Relaxed structures from a DFT study of SiI2N(CH3)2 adsorbed on Si-terminated Mo3Si(110)

They can include metastable forms and reference structures, such as a clean host or a free molecule. Learned potentials proposed many of the starting structures, and made any amorphous part.

A slab (C2H6I2Mo48NSi25), relaxed in rev-vdW-DF2 with the first 32 atoms held:
84
Lattice="11.9807 0 0 -3.9936 11.2955 0 0 0 25" pbc="T T F"
Si 5.99 0 6
Si 9.984 1.412 6
Si 1.997 2.824 6
Si 5.99 4.236 6
Si -1.997 5.648 6
Si 1.997 7.06 6
Si 5.99 8.472 6
Si -1.997 9.884 6
Mo 0.499 0.706 6.865
Mo 3.494 0.706 6.865
Mo -0.499 3.53 6.865
Mo 8.486 3.53 6.865
Mo 4.493 6.354 6.865
Mo 7.488 6.354 6.865
Mo 0.499 9.178 6.865
Mo 3.494 9.178 6.865
Mo 7.987 0.706 7.729
Mo 5.99 2.118 7.729
Mo 3.994 3.53 7.729
Mo 1.997 4.942 7.729
Mo 0 6.354 7.729
Mo -1.997 7.766 7.729
Mo 7.987 9.178 7.729
Mo 5.99 10.589 7.729
Mo 1.498 2.118 8.594
Mo 10.483 2.118 8.594
Mo 6.489 4.942 8.594
Mo 9.485 4.942 8.594
Mo 2.496 7.766 8.594
Mo 5.491 7.766 8.594
Mo -1.498 10.589 8.594
Mo 1.498 10.589 8.594
Si 0.015 0.007 9.44
Si 3.98 1.398 9.441
Si 7.996 2.835 9.428
Si 3.997 5.666 9.44
Si 7.981 7.05 9.438
Si 0.011 8.481 9.448
Si 3.986 9.872 9.434
Si 0 4.235 9.459
Mo 9.429 0.621 10.32
Mo 6.552 0.793 10.311
Mo 5.428 3.442 10.312
Mo 2.533 3.62 10.309
Mo 1.431 6.292 10.325
Mo -1.428 6.423 10.289
Mo -2.53 9.084 10.321
Mo 6.552 9.263 10.32
Mo 7.978 4.934 11.148
Mo 1.996 0.7 11.168
Mo -0.006 2.107 11.164
Mo 9.981 3.521 11.151
Mo 5.986 6.355 11.155
Mo 3.996 7.777 11.164
Mo 2.001 9.186 11.163
Mo 0.004 10.59 11.17
Mo 4.448 2.067 12.111
Mo 7.538 2.192 12.097
Mo 3.541 5.024 12.068
Mo 8.428 7.691 12.085
Mo 4.453 10.535 12.107
Mo 7.545 10.646 12.118
Mo 0.438 4.857 12.165
Mo -0.405 7.845 12.215
Si -1.981 5.735 12.626
Si 6.039 0.09 12.674
Si 9.945 1.351 12.694
Si 2.054 2.892 12.679
Si 5.936 4.178 12.681
Si 6.041 8.538 12.691
Si -2.031 9.797 12.711
Si 2.027 7.052 12.765
Si 0.097 7.234 14.583
N 2.006 7.376 14.727
H 1.678 9.479 14.654
H 3.392 8.982 14.751
I -0.086 4.67 15.115
H 2.726 5.412 15.118
C 2.373 8.764 15.112
H 3.911 6.731 15.36
C 2.857 6.436 15.492
H 2.327 8.868 16.206
H 2.598 6.472 16.562
I -0.749 8.226 16.759

A slab (C2H6I2Mo48NSi25), relaxed in rev-vdW-DF2 with the first 32 atoms held:
84
Lattice="11.9807 0 0 -3.9936 11.2955 0 0 0 25" pbc="T T F"
Si 5.99 0 6
Si 9.984 1.412 6
Si 1.997 2.824 6
Si 5.99 4.236 6
Si -1.997 5.648 6
Si 1.997 7.06 6
Si 5.99 8.472 6
Si -1.997 9.884 6
Mo 0.499 0.706 6.865
Mo 3.494 0.706 6.865
Mo -0.499 3.53 6.865
Mo 8.486 3.53 6.865
Mo 4.493 6.354 6.865
Mo 7.488 6.354 6.865
Mo 0.499 9.178 6.865
Mo 3.494 9.178 6.865
Mo 7.987 0.706 7.729
Mo 5.99 2.118 7.729
Mo 3.994 3.53 7.729
Mo 1.997 4.942 7.729
Mo 0 6.354 7.729
Mo -1.997 7.766 7.729
Mo 7.987 9.178 7.729
Mo 5.99 10.589 7.729
Mo 1.498 2.118 8.594
Mo 10.483 2.118 8.594
Mo 6.489 4.942 8.594
Mo 9.485 4.942 8.594
Mo 2.496 7.766 8.594
Mo 5.491 7.766 8.594
Mo -1.498 10.589 8.594
Mo 1.498 10.589 8.594
Si 0.015 0.02 9.438
Si 3.992 1.396 9.436
Si 8.005 2.83 9.442
Si -0.014 4.229 9.436
Si 3.999 5.655 9.423
Si 7.986 7.063 9.447
Si 0 8.491 9.442
Si 3.997 9.884 9.447
Mo 9.455 0.609 10.331
Mo 6.579 0.771 10.323
Mo 5.436 3.439 10.315
Mo 2.56 3.62 10.315
Mo 1.43 6.271 10.315
Mo -1.466 6.46 10.323
Mo -2.577 9.117 10.33
Mo 6.551 9.264 10.277
Mo 5.988 6.339 11.14
Mo 3.98 7.759 11.141
Mo 2.009 0.724 11.158
Mo 0.013 2.136 11.158
Mo 9.992 3.538 11.162
Mo 7.99 4.943 11.162
Mo 1.998 9.181 11.163
Mo 0.005 10.6 11.162
Mo 4.459 2.061 12.114
Mo 7.564 2.197 12.094
Mo 0.457 4.891 12.114
Mo 3.544 5.012 12.094
Mo -0.45 7.864 12.094
Mo 8.389 7.644 12.213
Mo 4.411 10.457 12.214
Mo 7.559 10.69 12.2
Si 6.024 8.519 12.577
Si 6.035 0.085 12.693
Si 9.948 1.348 12.697
Si 2.049 2.898 12.686
Si 5.955 4.172 12.686
Si -1.932 5.718 12.692
Si 1.948 7.004 12.686
Si -2.045 9.828 12.697
Si 7.301 10.318 14.62
H 0.887 1.258 14.767
I 8.009 7.717 15.142
I 4.609 10.123 15.143
C 0.737 1.039 15.835
N 7.892 11.148 15.992
H 1.729 0.888 16.298
H 0.261 1.919 16.304
H 7.004 9.872 17.416
C 7.634 10.771 17.37
H 11.107 0.288 17.908
H -3.402 10.555 17.901

A slab (C2H6I2Mo48NSi25), relaxed in rev-vdW-DF2 with the first 32 atoms held:
84
Lattice="11.9807 0 0 -3.9936 11.2955 0 0 0 25" pbc="T T F"
Si 5.99 0 6
Si 9.984 1.412 6
Si 1.997 2.824 6
Si 5.99 4.236 6
Si -1.997 5.648 6
Si 1.997 7.06 6
Si 5.99 8.472 6
Si -1.997 9.884 6
Mo 0.499 0.706 6.865
Mo 3.494 0.706 6.865
Mo -0.499 3.53 6.865
Mo 8.486 3.53 6.865
Mo 4.493 6.354 6.865
Mo 7.488 6.354 6.865
Mo 0.499 9.178 6.865
Mo 3.494 9.178 6.865
Mo 7.987 0.706 7.729
Mo 5.99 2.118 7.729
Mo 3.994 3.53 7.729
Mo 1.997 4.942 7.729
Mo 0 6.354 7.729
Mo -1.997 7.766 7.729
Mo 7.987 9.178 7.729
Mo 5.99 10.589 7.729
Mo 1.498 2.118 8.594
Mo 10.483 2.118 8.594
Mo 6.489 4.942 8.594
Mo 9.485 4.942 8.594
Mo 2.496 7.766 8.594
Mo 5.491 7.766 8.594
Mo -1.498 10.589 8.594
Mo 1.498 10.589 8.594
Si 0.006 0.01 9.432
Si 3.982 1.4 9.438
Si 7.992 2.833 9.441
Si -0.001 4.221 9.441
Si 3.996 5.652 9.447
Si 7.979 7.049 9.433
Si 0.013 8.48 9.44
Si 3.978 9.874 9.442
Mo 9.416 0.623 10.317
Mo 6.521 0.801 10.322
Mo 5.419 3.459 10.29
Mo 2.575 3.599 10.321
Mo 1.464 6.254 10.322
Mo -1.433 6.438 10.316
Mo -2.556 9.09 10.319
Mo 6.546 9.262 10.319
Mo 1.991 0.695 11.148
Mo -0.003 2.108 11.152
Mo 9.985 3.528 11.158
Mo 7.994 4.948 11.152
Mo 5.988 6.358 11.157
Mo 3.994 7.768 11.168
Mo 1.994 9.177 11.165
Mo -0.011 10.58 11.164
Mo 7.55 2.192 12.108
Mo 0.447 4.849 12.089
Mo 8.442 7.703 12.102
Mo -0.46 7.82 12.116
Mo 4.436 10.527 12.108
Mo 7.531 10.649 12.107
Mo 4.407 2.018 12.211
Mo 3.578 5.056 12.212
Si 5.955 4.15 12.618
Si 6.027 0.067 12.698
Si 9.945 1.343 12.685
Si 2.024 2.875 12.679
Si -1.948 5.706 12.687
Si 1.933 6.994 12.691
Si 6.031 8.536 12.692
Si -2.041 9.826 12.697
H 7.543 2.247 14.682
Si 4.391 2.27 14.703
I 3.881 4.926 15.132
H 6.807 3.736 15.374
C 6.971 2.665 15.562
H 6.565 0.005 15.815
N 5.726 1.966 15.789
I 2.373 1.253 15.879
C 5.925 0.668 16.432
H 7.633 2.559 16.438
H 4.965 0.165 16.597
H 6.42 0.808 17.408

A slab (C2H6I2Mo48NSi25), relaxed in rev-vdW-DF2 with the first 32 atoms held:
84
Lattice="11.9807 0 0 -3.9936 11.2955 0 0 0 25" pbc="T T F"
Si 5.99 0 6
Si 9.984 1.412 6
Si 1.997 2.824 6
Si 5.99 4.236 6
Si -1.997 5.648 6
Si 1.997 7.06 6
Si 5.99 8.472 6
Si -1.997 9.884 6
Mo 0.499 0.706 6.865
Mo 3.494 0.706 6.865
Mo -0.499 3.53 6.865
Mo 8.486 3.53 6.865
Mo 4.493 6.354 6.865
Mo 7.488 6.354 6.865
Mo 0.499 9.178 6.865
Mo 3.494 9.178 6.865
Mo 7.987 0.706 7.729
Mo 5.99 2.118 7.729
Mo 3.994 3.53 7.729
Mo 1.997 4.942 7.729
Mo 0 6.354 7.729
Mo -1.997 7.766 7.729
Mo 7.987 9.178 7.729
Mo 5.99 10.589 7.729
Mo 1.498 2.118 8.594
Mo 10.483 2.118 8.594
Mo 6.489 4.942 8.594
Mo 9.485 4.942 8.594
Mo 2.496 7.766 8.594
Mo 5.491 7.766 8.594
Mo -1.498 10.589 8.594
Mo 1.498 10.589 8.594
Si 0.002 0.001 9.424
Si 3.98 1.408 9.434
Si 7.992 2.839 9.439
Si 0.002 4.226 9.447
Si 3.989 5.655 9.439
Si 7.984 7.041 9.442
Si 0.007 8.464 9.45
Si 3.988 9.872 9.429
Mo 9.421 0.62 10.318
Mo 6.545 0.801 10.321
Mo 5.42 3.464 10.316
Mo 2.545 3.63 10.339
Mo 1.442 6.274 10.329
Mo -1.412 6.413 10.324
Mo -2.535 9.07 10.319
Mo 6.551 9.259 10.318
Mo 1.983 0.668 11.126
Mo -0.029 2.093 11.137
Mo 2.008 9.191 11.127
Mo 0.007 10.585 11.144
Mo 9.969 3.52 11.165
Mo 7.986 4.937 11.162
Mo 5.988 6.353 11.163
Mo 3.994 7.773 11.165
Mo 4.443 2.025 12.068
Mo 7.526 2.187 12.123
Mo 8.438 7.692 12.106
Mo 4.443 10.525 12.104
Mo 7.53 10.649 12.107
Mo 0.392 4.8 12.168
Mo 3.583 5.096 12.216
Mo -0.391 7.934 12.161
Si 1.993 2.762 12.634
Si 6.03 0.056 12.694
Si 9.93 1.345 12.695
Si 5.948 4.168 12.698
Si -1.947 5.75 12.688
Si 1.978 7.021 12.715
Si 6.041 8.535 12.689
Si -2.054 9.819 12.688
Si 3.062 3.992 14.344
I 0.662 8.213 14.869
I 0.413 4.391 15.069
H 2.553 1.537 15.647
N 3.855 3.196 15.636
H 5.277 4.741 15.839
H 4.175 1.229 16.324
C 3.36 1.972 16.252
C 4.964 3.818 16.348
H 5.829 3.132 16.379
H 2.972 2.161 17.27
H 4.684 4.07 17.387

A slab (C2H6I2Mo48NSi25), relaxed in rev-vdW-DF2 with the first 32 atoms held:
84
Lattice="11.9807 0 0 -3.9936 11.2955 0 0 0 25" pbc="T T F"
Si 5.99 0 6
Si 9.984 1.412 6
Si 1.997 2.824 6
Si 5.99 4.236 6
Si -1.997 5.648 6
Si 1.997 7.06 6
Si 5.99 8.472 6
Si -1.997 9.884 6
Mo 0.499 0.706 6.865
Mo 3.494 0.706 6.865
Mo -0.499 3.53 6.865
Mo 8.486 3.53 6.865
Mo 4.493 6.354 6.865
Mo 7.488 6.354 6.865
Mo 0.499 9.178 6.865
Mo 3.494 9.178 6.865
Mo 7.987 0.706 7.729
Mo 5.99 2.118 7.729
Mo 3.994 3.53 7.729
Mo 1.997 4.942 7.729
Mo 0 6.354 7.729
Mo -1.997 7.766 7.729
Mo 7.987 9.178 7.729
Mo 5.99 10.589 7.729
Mo 1.498 2.118 8.594
Mo 10.483 2.118 8.594
Mo 6.489 4.942 8.594
Mo 9.485 4.942 8.594
Mo 2.496 7.766 8.594
Mo 5.491 7.766 8.594
Mo -1.498 10.589 8.594
Mo 1.498 10.589 8.594
Si 0.007 0.011 9.445
Si 3.988 1.398 9.442
Si 7.995 2.839 9.442
Si -0.01 4.22 9.439
Si 4.005 5.66 9.441
Si 7.976 7.045 9.441
Si 0.006 8.482 9.431
Si 3.99 9.879 9.444
Mo 9.43 0.635 10.297
Mo 6.56 0.775 10.318
Mo 5.43 3.446 10.318
Mo 2.557 3.613 10.322
Mo 1.438 6.264 10.316
Mo -1.435 6.435 10.317
Mo -2.554 9.095 10.307
Mo 6.524 9.257 10.319
Mo 1.988 9.163 11.135
Mo 2.002 0.711 11.162
Mo 0.001 2.127 11.167
Mo 9.988 3.532 11.167
Mo 7.989 4.948 11.163
Mo 5.987 6.362 11.176
Mo 3.987 7.755 11.17
Mo 0.001 10.585 11.162
Mo 4.456 2.055 12.119
Mo 7.547 2.188 12.087
Mo 0.462 4.891 12.111
Mo 3.53 4.999 12.116
Mo 8.44 7.709 12.085
Mo -0.454 7.83 12.101
Mo 7.522 10.645 12.059
Mo 4.381 10.432 12.152
Si 6.039 0.059 12.693
Si 9.916 1.307 12.68
Si 2.043 2.886 12.695
Si 5.949 4.164 12.684
Si -1.955 5.719 12.691
Si 1.95 7.01 12.706
Si -2.049 9.823 12.68
Si 6.027 8.509 12.795
H 4.483 6.698 14.644
Si 4.362 9.792 14.57
N 5.72 8.424 14.759
H 6.189 6.39 15.07
C 5.335 7.07 15.225
H 7.269 9.838 15.154
H 7.748 8.123 15.29
C 6.941 8.846 15.493
I 2.298 8.623 15.575
H 5.068 7.097 16.292
I 8.821 0.173 16.405
H 6.732 8.885 16.572

A slab (C2H6I2Mo48NSi25), relaxed in rev-vdW-DF2 with the first 32 atoms held:
84
Lattice="11.9807 0 0 -3.9936 11.2955 0 0 0 25" pbc="T T F"
Si 5.99 0 6
Si 9.984 1.412 6
Si 1.997 2.824 6
Si 5.99 4.236 6
Si -1.997 5.648 6
Si 1.997 7.06 6
Si 5.99 8.472 6
Si -1.997 9.884 6
Mo 0.499 0.706 6.865
Mo 3.494 0.706 6.865
Mo -0.499 3.53 6.865
Mo 8.486 3.53 6.865
Mo 4.493 6.354 6.865
Mo 7.488 6.354 6.865
Mo 0.499 9.178 6.865
Mo 3.494 9.178 6.865
Mo 7.987 0.706 7.729
Mo 5.99 2.118 7.729
Mo 3.994 3.53 7.729
Mo 1.997 4.942 7.729
Mo 0 6.354 7.729
Mo -1.997 7.766 7.729
Mo 7.987 9.178 7.729
Mo 5.99 10.589 7.729
Mo 1.498 2.118 8.594
Mo 10.483 2.118 8.594
Mo 6.489 4.942 8.594
Mo 9.485 4.942 8.594
Mo 2.496 7.766 8.594
Mo 5.491 7.766 8.594
Mo -1.498 10.589 8.594
Mo 1.498 10.589 8.594
Si 0.002 0.015 9.436
Si 3.979 1.392 9.438
Si 7.984 2.824 9.447
Si 0 4.217 9.442
Si 3.995 5.645 9.447
Si 7.982 7.052 9.423
Si 0.014 8.478 9.436
Si 3.976 9.877 9.442
Mo 9.395 0.641 10.323
Mo 6.52 0.803 10.33
Mo 5.43 3.444 10.277
Mo 2.577 3.591 10.33
Mo 1.466 6.247 10.323
Mo -1.43 6.436 10.315
Mo -2.56 9.087 10.315
Mo 6.545 9.268 10.315
Mo 8 4.949 11.14
Mo 5.992 6.368 11.141
Mo 1.984 0.688 11.158
Mo -0.005 2.107 11.162
Mo 9.983 3.526 11.162
Mo 3.991 7.764 11.163
Mo 1.989 9.17 11.162
Mo -0.013 10.572 11.157
Mo 0.45 4.844 12.094
Mo 8.437 7.695 12.094
Mo -0.457 7.817 12.114
Mo 4.417 10.51 12.094
Mo 7.522 10.646 12.114
Mo 4.422 2.017 12.2
Mo 7.571 2.251 12.213
Mo 3.591 5.063 12.213
Si 5.957 4.188 12.577
Si 6.027 0.064 12.696
Si 9.939 1.327 12.692
Si 2.045 2.879 12.696
Si -1.948 5.703 12.686
Si 1.932 6.989 12.692
Si 6.026 8.536 12.686
Si -2.049 9.809 12.686
Si 4.677 2.391 14.62
H 3.147 0.124 14.766
I 7.376 2.588 15.14
I 3.967 4.984 15.145
C 3.302 0.34 15.834
N 4.089 1.557 15.991
H 2.312 0.449 16.311
H -0.176 10.77 16.289
C 4.353 1.93 17.37
H 4.939 2.858 17.416
H 4.921 1.138 17.89
H 3.407 2.093 17.917
